Relaxed crystal structures

NbVC2 (I41/amd), relaxed in r2SCAN:
{"group": "I4_1/amd", "origin": 2, "cell": {"a": 4.36, "c": 8.632}, "sites": [["Nb", "4a", 0, 0.75, 0.125], ["V", "4b", 0, 0.25, 0.375], ["C", "8e", 0, 0.25, 0.1297]]}

NbVC2 (I41/amd), no spin, relaxed in r2SCAN:
{"group": "I4_1/amd", "origin": 2, "cell": {"a": 4.347, "c": 8.628}, "sites": [["Nb", "4a", 0, 0.75, 0.125], ["V", "4b", 0, 0.25, 0.375], ["C", "8e", 0, 0.25, 0.1303]]}

TiVN2 (I41/amd), no spin, relaxed in r2SCAN:
{"group": "I4_1/amd", "origin": 2, "cell": {"a": 4.174, "c": 8.307}, "sites": [["V", "4a", 0, 0.75, 0.125], ["Ti", "4b", 0, 0.25, 0.375], ["N", "8e", 0, 0.25, 0.1244]]}
